Relaxed surfaces of ZnBi2O6 (P42/mnm)

Miller indices refer to the conventional cell with roughly a = 4.9 Å, c = 9.8 Å. A slab's termination, or an adsorbate's site, needn't be the most stable one. Unless it was free, the lattice is the bulk crystal's, which may come from another functional.

A (110) slab (12 Bi, 36 O and 6 Zn atoms), relaxed in r2SCAN with the first 21 atoms held:
54
Lattice="6.8631 0 0 0 9.7801 0 0 0 24.7546" pbc="T T F"
O 3.432 0 10.692
O 3.432 3.272 10.662
O 3.432 6.508 10.662
O 0 0 11.418
O 0 3.272 11.449
O 0 6.508 11.449
Zn 3.432 0 12.771
Bi 0 1.635 12.771
O 2.11 1.618 12.771
O 4.754 1.618 12.771
Bi 3.432 3.255 12.771
Zn 0 4.89 12.771
O 2.079 4.89 12.771
O 4.784 4.89 12.771
Bi 3.432 6.525 12.771
Bi 0 8.145 12.771
O 2.11 8.162 12.771
O 4.754 8.162 12.771
O 0 0 14.124
O 0 3.272 14.093
O 0 6.508 14.093
O 0 2.166 6.364
O 0 3.257 6.903
O 3.432 0 7.97
O 3.432 3.238 8.021
O 3.432 6.558 8.007
Zn 3.432 4.902 9.046
O 1.337 4.929 9.145
O 5.526 4.929 9.145
O 1.27 8.186 9.191
O 5.593 8.186 9.191
O 1.286 1.563 9.253
Bi 3.432 1.639 9.26
O 5.577 1.563 9.253
Bi 0 3.217 9.349
Bi 3.432 8.142 9.252
Bi 0 6.553 9.406
Zn 0 9.776 9.423
O 3.432 6.5 14.837
O 3.432 3.259 14.932
O 3.432 0.006 14.979
Zn 0 0.041 16.122
Bi 0 3.223 16.146
Zn 3.432 4.944 16.162
Bi 3.432 8.043 16.207
Bi 3.432 1.672 16.279
Bi 0 6.584 16.282
O 1.248 1.592 16.474
O 5.615 1.592 16.474
O 1.434 4.65 16.532
O 5.43 4.65 16.532
O 1.368 8.37 16.467
O 5.495 8.37 16.467
O 3.432 6.474 17.462

A (110) slab (12 Bi, 36 O and 6 Zn atoms), relaxed in r2SCAN:
54
Lattice="6.8631 0 0 0 9.7801 0 0 0 24.0284" pbc="T T F"
O 0 0 7.187
O 0 3.237 7.255
O 0 6.543 7.255
Zn 0 4.89 8.256
O 2.099 4.89 8.337
O 4.764 4.89 8.337
O 2.161 1.596 8.414
O 4.702 1.596 8.414
O 2.161 8.184 8.414
O 4.702 8.184 8.414
Bi 0 1.64 8.478
Bi 0 8.14 8.478
Bi 3.432 3.225 8.645
Bi 3.432 6.555 8.645
Zn 3.432 0 8.67
O 0 0 9.886
O 0 3.231 9.927
O 0 6.549 9.927
O 3.432 0 10.657
O 3.432 3.282 10.686
O 3.432 6.498 10.686
Zn 0 0 12.014
O 1.354 1.595 12.014
Bi 3.432 1.622 12.014
O 5.509 1.595 12.014
Bi 0 3.258 12.014
O 1.377 4.89 12.014
Zn 3.432 4.89 12.014
O 5.486 4.89 12.014
Bi 0 6.522 12.014
O 1.354 8.185 12.014
Bi 3.432 8.158 12.014
O 5.509 8.185 12.014
O 3.432 3.282 13.342
O 3.432 6.498 13.342
O 3.432 0 13.371
O 0 0 14.143
O 0 3.231 14.102
O 0 6.549 14.102
Zn 3.432 0 15.358
Bi 3.432 3.225 15.383
Bi 3.432 6.555 15.383
Bi 0 1.64 15.551
O 2.161 1.596 15.614
O 4.702 1.596 15.614
Bi 0 8.14 15.551
O 2.161 8.184 15.614
O 4.702 8.184 15.614
O 2.099 4.89 15.691
O 4.764 4.89 15.691
Zn 0 4.89 15.772
O 0 0 16.842
O 0 3.237 16.774
O 0 6.543 16.774

A (201) slab (20 Bi, 60 O and 10 Zn atoms), relaxed in r2SCAN:
90
Lattice="4.8529 0 0 0 20.1532 0 0 0 26.0931" pbc="T T F"
O 1.902 14.978 7.14
O 0.636 0.587 7.219
Bi 2.401 7.128 7.259
O 2.498 13.767 7.393
O 3.635 5.584 7.599
O 0.97 3.758 7.977
O 3.866 17.475 8.007
Bi 2.428 10.551 8.078
Zn 4.754 19.123 8.081
O 3.425 8.703 8.297
O 1.365 15.488 8.255
Bi 0.15 1.948 8.61
O 1.033 6.906 8.794
O 3.705 0.349 9.105
Bi 4.819 5.096 9.247
O 3.509 11.835 9.287
Zn 2.643 13.609 9.352
O 1.412 18.744 9.351
O 0.96 10.122 9.465
Bi 2.627 16.96 9.533
O 3.775 3.306 9.711
Zn 4.847 8.262 10.002
O 1.374 1.633 10.232
O 3.532 15.082 10.164
O 0.992 13.226 10.292
O 3.828 6.509 10.445
Bi 2.445 20.009 10.666
O 1.413 4.736 10.767
Bi 0.024 11.438 10.898
O 3.5 18.221 11.042
O 1.083 16.472 11.075
O 3.857 9.629 11.179
Zn 2.446 3 11.324
O 1.442 7.938 11.444
Bi 0.14 14.7 11.652
O 3.416 1.251 11.899
Bi 2.402 6.117 11.996
O 3.902 12.875 12.095
O 1.058 19.611 12.187
O 1.52 11.103 12.281
Zn 0.112 17.803 12.42
O 3.427 4.353 12.521
Bi 2.452 9.271 12.748
O 1.022 2.669 12.86
O 4.037 16.043 12.996
O 1.61 14.258 13.098
O 3.448 7.48 13.233
Bi 0.026 0.877 13.345
O 1 5.795 13.572
Zn 2.538 12.499 13.673
O 3.946 19.198 13.812
O 3.484 10.69 13.906
O 1.476 17.427 13.998
Bi 4.829 4.031 14.097
O 0.99 8.897 14.194
Bi 2.566 15.602 14.441
O 3.869 2.211 14.649
Zn 0.02 7.148 14.769
O 1.431 0.519 14.914
O 3.51 13.83 15.018
O 1.074 12.081 15.051
Bi 2.451 18.863 15.195
O 3.839 5.413 15.326
Bi 0.019 10.292 15.428
O 1.401 3.639 15.648
O 3.419 17.075 15.801
O 3.8 8.515 15.861
O 1.106 15.22 15.93
Zn 2.42 1.886 16.091
O 1.349 6.842 16.382
O 3.386 0.026 16.628
Bi 0.2 13.342 16.56
O 3.838 11.558 16.742
Zn 0.216 16.693 16.741
Bi 2.392 5.052 16.846
O 1.083 18.467 16.806
O 1.279 9.8 16.988
O 3.459 3.242 17.299
Bi 2.576 8.2 17.483
O 0.999 1.445 17.796
O 3.792 14.814 17.838
Zn 2.327 11.179 18.013
Bi 0.002 19.75 18.016
O 3.396 6.39 18.116
O 1.44 12.826 18.086
O 1.209 4.564 18.494
O 0.071 16.534 18.7
Bi 4.827 3.021 18.834
O 3.062 9.561 18.874
O 4.329 15.324 18.953

A (100) slab (12 Bi, 36 O and 6 Zn atoms), relaxed in r2SCAN with the first 24 atoms held:
54
Lattice="4.8529 0 0 0 9.7801 0 0 0 29.0188" pbc="T T F"
O 3.918 1.618 12.083
O 3.896 4.89 12.105
O 3.918 8.162 12.083
O 1.47 0 12.618
O 1.492 3.272 12.64
O 1.492 6.508 12.64
Bi 2.426 1.635 13.575
Zn 2.426 4.89 13.575
Bi 2.426 8.145 13.575
O 3.383 0 14.531
O 3.361 3.272 14.509
O 3.361 6.508 14.509
O 0.956 4.89 15.045
O 0.935 1.618 15.066
O 0.935 8.162 15.066
Zn 0 0 16.001
Bi 0 3.255 16.001
Bi 0 6.525 16.001
O 3.918 1.618 16.936
O 3.918 8.162 16.936
O 3.896 4.89 16.958
O 1.47 0 17.471
O 1.492 3.272 17.493
O 1.492 6.508 17.493
O 0.064 2.781 6.732
O 4.233 1.697 7.007
O 1.609 9.626 7.581
O 0.922 3.144 7.694
O 1.819 6.364 7.729
Bi 2.421 1.538 8.639
Bi 2.332 8.053 8.702
Zn 2.507 5.012 8.966
O 3.386 3.343 9.492
O 3.461 9.679 9.549
O 3.552 6.558 9.63
O 0.947 1.596 10.185
O 0.98 4.885 10.224
O 1.006 8.148 10.268
Bi 4.845 3.246 11.124
Zn 4.842 9.772 11.133
Bi 0.018 6.532 11.203
Bi 2.424 1.648 18.381
Bi 2.441 8.125 18.418
Zn 2.419 4.918 18.497
O 3.394 0.062 19.331
O 3.431 3.249 19.326
O 3.427 6.594 19.452
O 1.074 8.175 19.978
O 1.062 1.638 20.09
O 1.134 4.843 20.06
Zn 0.102 0.03 20.538
Bi 0.044 3.331 20.812
Bi 4.708 6.879 21.124
O 4.175 8.717 21.856

A (213) slab (24 Bi, 72 O and 12 Zn atoms), relaxed in r2SCAN:
108
Lattice="10.8515 0 0 -2.1703 11.7491 0 0 0 24.6168" pbc="T T F"
O 1.393 5.721 6.412
O 6.177 11.55 6.813
O 3.343 4.121 7.276
O 2.176 5.74 7.353
Bi 4.587 10.319 7.474
O 5.721 2.453 7.58
O 5.284 6.435 7.843
Bi 8.648 6.35 7.844
Bi 9.791 0.699 7.921
O 9.239 2.587 7.871
O 0.744 10.349 7.901
O 1.053 1.289 7.982
Bi 5.329 4.422 8.049
Zn 2.433 2.666 8.115
O 8.687 10.659 8.088
O 3.267 8.459 8.243
O 7.446 4.701 8.282
O 5.829 9.141 8.789
O -0.833 5.231 8.944
O 3.435 1.269 9.004
Zn 1.739 9.204 8.996
O 3.799 11.331 9.154
Bi -0.327 11.455 9.176
Bi 5.423 1.55 9.501
O 1.471 3.592 9.531
Zn 8.698 3.567 9.503
O 8.062 7.47 9.468
Bi 4.58 7.582 9.544
Zn 7.677 9.613 9.578
Bi 1.117 5.661 9.726
O 0.625 7.696 9.714
O 7.059 11.627 9.785
O 4.93 3.655 9.893
O 3.203 5.971 10.031
O 7.34 2.075 10.19
O -1.278 9.88 10.336
O 1.426 10.177 10.741
O 9.88 2.525 10.844
O 5.688 6.352 10.805
O 1.435 0.787 11.061
O 8.06 4.716 11.221
O 3.786 8.678 11.223
Bi 8.61 0.92 11.437
Bi 1.01 2.826 11.444
Zn 4.299 4.82 11.402
Bi 7.666 6.791 11.44
O 4.986 0.887 11.453
Bi 0.028 8.82 11.524
O 7.131 8.825 11.482
O 0.669 4.945 11.639
Zn 3.247 10.685 11.568
O 3.006 3.233 12.003
O -1.197 7.152 11.97
O 5.212 11.038 11.984
O 5.537 3.673 12.647
O 1.335 7.591 12.613
O 7.809 11.536 12.633
Zn 1.094 0.14 13.049
O 3.672 5.879 12.978
Bi 4.313 2.005 13.093
O 8.061 1.999 13.135
Bi 7.526 4.033 13.177
Zn 0.042 6.004 13.214
Bi 3.331 7.999 13.173
O -0.646 9.938 13.164
Bi 6.582 9.904 13.18
O 0.555 2.147 13.393
O 7.132 6.109 13.396
O 2.906 10.037 13.556
O 9.505 4.472 13.812
O 5.312 8.299 13.772
O 2.915 0.647 13.876
O 5.619 0.944 14.281
O 7.852 8.749 14.427
O 1.137 4.854 14.586
O -0.59 7.169 14.723
O 5.963 10.946 14.831
O 3.716 3.129 14.903
Bi 3.224 5.163 14.891
Zn 7.515 1.211 15.039
Bi -0.239 3.243 15.072
O 7.13 3.355 15.149
O 2.87 7.232 15.085
Zn 6.494 7.257 15.114
Bi -1.082 9.275 15.116
Bi 2.498 11.118 15.441
O -1.629 11.242 15.463
Zn 2.601 1.62 15.621
O 0.906 9.555 15.613
O 5.174 5.594 15.672
O 9.363 1.683 15.827
O 7.746 6.123 16.335
O 1.074 2.365 16.374
O 6.505 0.165 16.529
Zn 1.908 8.158 16.502
Bi -0.988 6.402 16.568
O 3.287 9.536 16.635
O 3.597 0.475 16.715
O 5.953 8.237 16.746
Bi 5.401 10.126 16.696
O 9.908 4.39 16.774
Bi 6.544 4.474 16.773
O -1.381 8.371 17.037
Bi 10.605 0.505 17.142
O 2.164 5.084 17.264
O 0.997 6.703 17.341
O 6.844 11.023 17.803
O 2.948 5.103 18.205
